Relaxed point defects in Ca4Pd3Cu (Pmm2)

Each is one defect in a periodic cell, named by the atoms that it adds and removes. Nearby atoms may have rearranged, and its site needn't be the most stable one. Unless it was free, the lattice is the bulk crystal's, which may come from another functional.

One interstitial H atom (Ca16Cu4HPd12), relaxed in r2SCAN with the lattice free:
33
Lattice="0 8.6096 0.0123 8.0184 -4.3048 -0.0062 -8.0184 8.595 -10.8882" pbc="T T T"
Ca 0.002 4.299 -10.835
Cu -2.008 6.418 -10.063
Cu -6.006 10.723 -10.057
Cu -2.002 10.722 -10.05
Cu -6.012 15.027 -10.044
Pd -6.002 8.57 -8.656
Pd -2.008 8.567 -8.678
Pd -6.006 12.872 -8.672
Pd -2.012 12.874 -8.649
Ca -4.009 6.424 -7.803
Ca 0.002 6.419 -7.785
Ca -4.005 10.728 -7.796
Ca 0.002 10.71 -7.79
Ca -2.039 4.284 -5.452
Ca 2.044 4.284 -5.452
Ca -2.024 8.579 -5.469
Ca 2.029 8.579 -5.469
Pd 0.002 2.139 -4.804
Pd 4.012 2.129 -4.789
Pd 0.002 6.4 -4.829
Pd 4.011 6.434 -4.783
Pd 0.002 8.656 -3.154
Pd 3.991 -0.021 -3.065
Pd 0.002 4.255 -3.098
Pd 4.032 4.284 -3.059
Ca 5.996 -2.156 -2.456
Ca 2.027 2.148 -2.45
Ca 6.03 2.118 -2.46
Ca 1.993 6.423 -2.454
H 0.002 7.563 -1.905
Ca 4.01 -0.021 -0.029
Ca 0.002 4.275 -0.02
Ca 4.013 4.284 -0.023

One interstitial O atom (Ca32Cu8OPd24), relaxed in r2SCAN with the lattice free:
65
Lattice="-7.9779 -8.6431 -0.0228 7.9474 0 -10.8471 15.8948 -17.2861 -21.6943" pbc="T T T"
Pd 17.854 -21.596 -30.336
Pd 21.878 -17.312 -30.324
Ca 13.877 -21.579 -27.125
Ca 17.894 -17.277 -27.094
Pd 15.87 -19.382 -26.487
Pd 11.923 -23.771 -26.431
Pd 11.909 -21.598 -24.741
Pd 15.885 -17.266 -24.723
Ca 9.917 -23.771 -24.132
Ca 9.886 -19.45 -24.144
Ca 13.886 -19.425 -24.119
Ca 13.869 -15.128 -24.114
Ca 7.931 -21.612 -21.73
Ca 11.89 -21.592 -21.726
Ca 11.941 -17.299 -21.682
Ca 11.941 -12.956 -21.682
Cu 9.906 -19.42 -20.86
Cu 13.929 -10.782 -20.862
Cu 13.91 -15.128 -20.843
Cu 9.986 -15.128 -20.714
Pd 13.93 -12.943 -19.477
Pd 13.899 -8.633 -19.484
Pd 9.993 -17.327 -19.404
Pd 9.993 -12.928 -19.404
Ca 7.924 -19.414 -18.616
Ca 7.93 -15.128 -18.586
Ca 11.978 -15.128 -18.558
Ca 11.927 -10.777 -18.589
Ca 5.922 -17.257 -16.26
Ca 5.922 -12.998 -16.26
Ca 9.911 -8.658 -16.258
Ca 9.946 -12.978 -16.247
Pd 3.944 -19.427 -15.6
Pd 3.904 -15.128 -15.598
Pd 7.941 -15.128 -15.606
Pd 7.923 -10.874 -15.64
Pd 7.87 -8.707 -13.998
Pd 3.919 -17.277 -13.871
Pd 3.919 -12.978 -13.871
Pd 7.937 -12.989 -13.876
Ca 1.841 -15.128 -13.278
Ca 1.939 -10.805 -13.296
Ca 5.938 -10.83 -13.272
Ca 5.959 -6.484 -13.272
O 0.799 -15.128 -11.339
Ca 3.943 -8.663 -10.879
Ca 7.985 -8.504 -10.909
Ca 7.985 -4.465 -10.909
Cu 1.958 -10.835 -10.013
Cu 1.975 -6.484 -10.015
Cu 5.817 -6.484 -9.974
Cu 5.981 -2.187 -10.015
Pd 1.959 -8.659 -8.642
Pd 5.952 -4.336 -8.637
Ca -0.024 -10.842 -7.769
Ca -0.016 -6.484 -7.759
Ca 3.935 -6.484 -7.734
Ca 3.98 -2.192 -7.742
Ca -2.018 -8.676 -5.431
Ca 1.963 -4.311 -5.411
Pd -4.004 -10.828 -4.753
Pd -0.05 -6.484 -4.78
Pd -0.078 -4.262 -3.151
Pd -3.986 -8.657 -3.047
Ca -7.964 -8.643 -0.036

One interstitial N atom (Ca32Cu8NPd24), relaxed in r2SCAN with the lattice free:
65
Lattice="-7.9366 -8.5856 0 7.9367 0 -10.9894 15.8733 -17.1712 -21.9788" pbc="T T T"
Pd 21.87 -17.144 -30.772
Pd 17.864 -21.309 -30.452
Ca 17.864 -17.152 -27.468
Ca 13.89 -21.406 -27.427
Pd 11.947 -23.582 -26.83
Pd 15.878 -19.298 -26.787
Pd 11.954 -21.434 -25.087
Pd 15.838 -17.144 -25.087
Ca 9.928 -23.582 -24.537
Ca 9.928 -19.308 -24.43
Ca 13.896 -19.289 -24.368
Ca 13.868 -14.996 -24.432
N 9.928 -23.582 -22.29
Ca 8.173 -25.452 -22.02
Ca 8.173 -21.712 -22.02
Ca 11.682 -21.712 -22.02
Ca 11.914 -17.16 -21.991
Cu 13.896 -10.703 -21.164
Cu 9.928 -19.339 -21.111
Cu 9.928 -14.996 -21.12
Cu 13.882 -14.996 -21.13
Pd 9.928 -17.161 -19.755
Pd 9.928 -12.832 -19.755
Pd 13.934 -12.848 -19.783
Pd 13.858 -8.559 -19.783
Ca 7.911 -19.269 -18.843
Ca 7.94 -14.996 -18.846
Ca 11.915 -14.996 -18.846
Ca 11.944 -10.724 -18.843
Ca 9.928 -12.841 -16.479
Ca 5.966 -17.172 -16.438
Ca 5.966 -12.82 -16.438
Ca 9.928 -8.557 -16.426
Pd 3.977 -19.28 -15.798
Pd 7.909 -14.996 -15.84
Pd 7.942 -10.695 -15.798
Pd 4 -14.996 -15.735
Pd 7.901 -12.848 -14.098
Pd 3.967 -17.16 -14.033
Pd 3.967 -12.832 -14.033
Pd 7.952 -8.575 -14.033
Ca 1.991 -14.996 -13.407
Ca 1.991 -10.684 -13.44
Ca 5.959 -10.703 -13.379
Ca 5.987 -6.411 -13.443
Ca 3.978 -12.832 -11.002
Ca 7.941 -8.574 -11.002
Ca 3.746 -8.281 -11.031
Ca 7.941 -4.247 -11.002
Cu 5.959 -2.118 -10.175
Cu 1.991 -10.653 -10.122
Cu 5.973 -6.411 -10.14
Cu 1.991 -6.411 -9.475
Pd 5.922 -4.262 -8.793
Pd 1.991 -8.684 -8.473
Ca -0.026 -10.724 -7.853
Ca 4.008 -2.098 -7.853
Ca -0.121 -6.411 -7.673
Ca 4.103 -6.411 -7.673
Ca -1.984 -8.587 -5.448
Ca 1.991 -4.264 -5.437
Pd -3.96 -10.712 -4.809
Pd -0.018 -6.411 -4.746
Pd -3.919 -8.559 -3.108
Pd 0.015 -4.247 -3.044

One interstitial C atom (CCa32Cu8Pd24), relaxed in r2SCAN with the lattice free:
65
Lattice="-7.9086 -8.706 0 7.9086 0 -10.8537 15.8171 -17.412 -21.7073" pbc="T T T"
Pd 17.814 -21.782 -30.327
Pd 21.751 -17.4 -30.327
Ca 13.85 -21.762 -27.109
Ca 17.833 -17.385 -27.105
Pd 15.828 -19.514 -26.494
Pd 11.924 -23.944 -26.44
Pd 11.95 -21.795 -24.715
Pd 15.828 -17.392 -24.723
Ca 9.934 -19.66 -24.15
Ca 13.814 -19.521 -24.15
Ca 9.935 -23.944 -24.122
Ca 13.813 -15.238 -24.122
Ca 15.828 -8.962 -21.791
Ca 7.92 -21.786 -21.703
Ca 11.841 -17.377 -21.698
Ca 11.841 -13.098 -21.698
Cu 9.448 -15.238 -20.947
Cu 13.847 -15.238 -20.86
Cu 9.954 -19.622 -20.837
Cu 13.794 -10.916 -20.837
Pd 9.899 -17.41 -19.494
Pd 9.899 -13.066 -19.494
Pd 13.842 -13.076 -19.474
Pd 13.849 -8.704 -19.494
Ca 7.92 -19.58 -18.6
Ca 11.836 -15.238 -18.633
Ca 11.874 -10.885 -18.579
Ca 7.92 -15.238 -18.531
Ca 5.915 -17.385 -16.252
Ca 5.915 -13.09 -16.252
Ca 9.924 -13.09 -16.252
Ca 9.898 -8.713 -16.255
Pd 3.965 -19.591 -15.586
Pd 3.915 -15.238 -15.586
Pd 7.92 -15.238 -15.573
Pd 7.92 -10.962 -15.64
Pd 7.92 -8.821 -13.99
Pd 3.889 -17.386 -13.862
Pd 3.889 -13.089 -13.862
Pd 7.92 -13.083 -13.869
Ca 5.905 -10.954 -13.297
Ca 2.025 -10.815 -13.297
Ca 1.783 -15.238 -13.173
Ca 6.147 -6.532 -13.173
C 7.92 -6.532 -11.252
Ca 7.92 -4.101 -10.938
Ca 0.011 -8.69 -10.849
Ca 3.998 -8.671 -10.844
Ca 3.998 -4.392 -10.844
Cu 6.392 -6.532 -10.093
Cu 2.045 -10.853 -9.983
Cu 1.992 -6.532 -10.006
Cu 5.886 -2.147 -9.983
Pd 1.997 -8.694 -8.62
Pd 5.94 -4.36 -8.64
Ca 4.003 -6.532 -7.779
Ca 0.011 -10.896 -7.747
Ca 0.011 -6.532 -7.732
Ca 3.965 -2.179 -7.725
Ca -1.967 -8.713 -5.401
Ca 1.989 -4.35 -5.401
Pd 0.011 -6.532 -4.756
Pd -3.943 -10.885 -4.732
Pd 0.011 -4.243 -3.136
Pd -3.867 -8.68 -3.008

One interstitial Mg atom (Ca32Cu8MgPd24), relaxed in r2SCAN with the lattice free:
65
Lattice="-8.0657 -8.6784 0.0209 8.0657 0.0252 -10.8713 16.1315 -17.3064 -21.7008" pbc="T T T"
Pd 18.201 -21.625 -30.379
Pd 22.218 -17.291 -30.367
Ca 14.008 -21.618 -27.233
Ca 18.178 -17.329 -27.153
Pd 12.1 -23.824 -26.505
Pd 16.133 -19.517 -26.425
Pd 12.098 -21.661 -24.806
Pd 16.133 -17.4 -24.714
Ca 10.102 -23.833 -24.155
Ca 10.037 -19.502 -24.166
Ca 13.805 -19.339 -24.227
Ca 14.098 -15.155 -24.176
Ca 8.067 -25.769 -21.663
Ca 12.111 -17.344 -21.697
Ca 16.133 -12.991 -21.75
Ca 16.133 -8.668 -21.743
Cu 10.092 -19.51 -20.9
Cu 14.059 -15.126 -20.875
Cu 14.108 -10.832 -20.921
Cu 10.157 -15.229 -20.829
Pd 10.069 -17.382 -19.474
Pd 10.139 -13.023 -19.456
Pd 14.065 -12.972 -19.528
Pd 14.131 -8.703 -19.494
Ca 12.04 -10.796 -18.688
Ca 8.067 -19.548 -18.628
Ca 12.108 -15.204 -18.616
Ca 8.067 -15.252 -18.548
Ca 6.022 -17.354 -16.282
Ca 6.083 -13.028 -16.293
Ca 10.052 -13.028 -16.293
Ca 10.032 -8.63 -16.313
Pd 3.916 -19.497 -15.685
Pd 4.035 -15.171 -15.654
Pd 8.067 -15.261 -15.555
Pd 8.067 -10.825 -15.627
Pd 4.036 -13.007 -13.956
Pd 3.94 -17.311 -13.942
Pd 8.067 -13.035 -13.928
Pd 8.067 -8.61 -13.939
Ca 2.329 -10.686 -13.377
Ca 2.114 -15.264 -13.254
Ca 6.097 -10.849 -13.316
Ca 5.955 -6.586 -13.275
Pd 8.067 -2.302 -11.921
Ca 3.984 -13.002 -10.895
Ca 4.023 -8.69 -10.847
Ca 0.001 -13.344 -10.571
Cu 1.876 -10.865 -10.096
Cu 6.192 -2.187 -10.117
Cu 5.977 -6.575 -9.979
Cu 2.075 -6.473 -10.025
Pd 1.982 -8.663 -8.646
Pd 5.995 -4.369 -8.606
Ca 0.001 -10.865 -7.785
Ca 4.026 -6.551 -7.765
Ca 0.001 -6.422 -7.77
Ca 4.095 -2.143 -7.838
Ca 2.126 -4.312 -5.533
Ca -1.964 -8.656 -5.442
Pd -3.913 -10.844 -4.835
Pd 0.001 -6.331 -4.598
Pd -3.937 -8.658 -3.092
Mg 0.001 -4.175 -3.045
Ca -3.981 -4.349 -0.044

One interstitial B atom (BCa32Cu8Pd24), relaxed in r2SCAN with the lattice free:
65
Lattice="-8.0754 -8.6052 -0.0121 8.059 0 -10.8645 16.1181 -17.2104 -21.729" pbc="T T T"
Pd 18.034 -21.516 -30.425
Pd 22.106 -17.247 -30.36
Ca 14.035 -21.516 -27.169
Ca 18.111 -17.248 -27.144
Pd 12.046 -23.68 -26.477
Pd 16.05 -19.379 -26.516
Pd 12.053 -21.516 -24.779
Pd 16.254 -17.324 -24.741
Ca 10.03 -23.642 -24.153
Ca 10.03 -19.389 -24.153
Ca 14.082 -19.382 -24.155
Ca 14.246 -15.411 -24.094
Ca 16.007 -12.91 -21.785
Ca 12.053 -21.516 -21.735
Ca 12.038 -17.226 -21.73
Ca 8.091 -17.125 -21.71
Ca 12.103 -12.91 -21.573
Cu 10.024 -19.361 -20.909
Cu 14.089 -15.104 -20.88
Cu 10.077 -15.042 -20.867
Cu 14.089 -10.717 -20.88
Pd 10.092 -17.219 -19.486
Pd 10.018 -12.91 -19.459
Pd 14.116 -12.91 -19.48
Pd 14.047 -8.573 -19.496
Ca 7.993 -19.301 -18.683
Ca 8.039 -15.083 -18.617
Ca 12.07 -15.076 -18.596
Ca 12.07 -10.745 -18.596
Ca 6.052 -17.238 -16.29
Ca 6.168 -12.91 -16.303
Ca 10.043 -12.91 -16.259
Ca 10.052 -8.573 -16.28
Pd 3.987 -19.352 -15.613
Pd 8.082 -15.107 -15.592
Pd 8.082 -10.714 -15.592
Pd 4 -14.853 -15.456
B 3.774 -12.91 -14.89
Pd 3.967 -17.185 -13.961
Pd 7.871 -12.91 -13.868
Pd 8.195 -8.497 -13.877
Pd 5.068 -12.91 -13.374
Ca 2.052 -14.916 -13.308
Ca 2.052 -10.905 -13.308
Ca 6.023 -6.438 -13.29
Ca 6.187 -10.41 -13.23
Ca 3.979 -8.594 -10.865
Ca 0.032 -8.696 -10.845
Ca 8.034 -4.305 -10.848
Cu 2.018 -10.779 -10.002
Cu 1.965 -6.46 -10.045
Cu 6.01 -6.444 -10.03
Cu 6.01 -2.166 -10.03
Pd 2.033 -8.602 -8.621
Pd 6.045 -4.305 -8.628
Ca -0.02 -10.738 -7.753
Ca -0.066 -6.519 -7.819
Ca 4.003 -6.392 -7.74
Ca 4.003 -2.219 -7.74
Ca 1.725 -4.305 -5.627
Ca -2.007 -8.583 -5.426
Pd -0.068 -6.442 -4.787
Pd -4.059 -10.968 -4.591
Pd -4.092 -8.636 -3.096
Pd -0.051 -4.305 -3.041
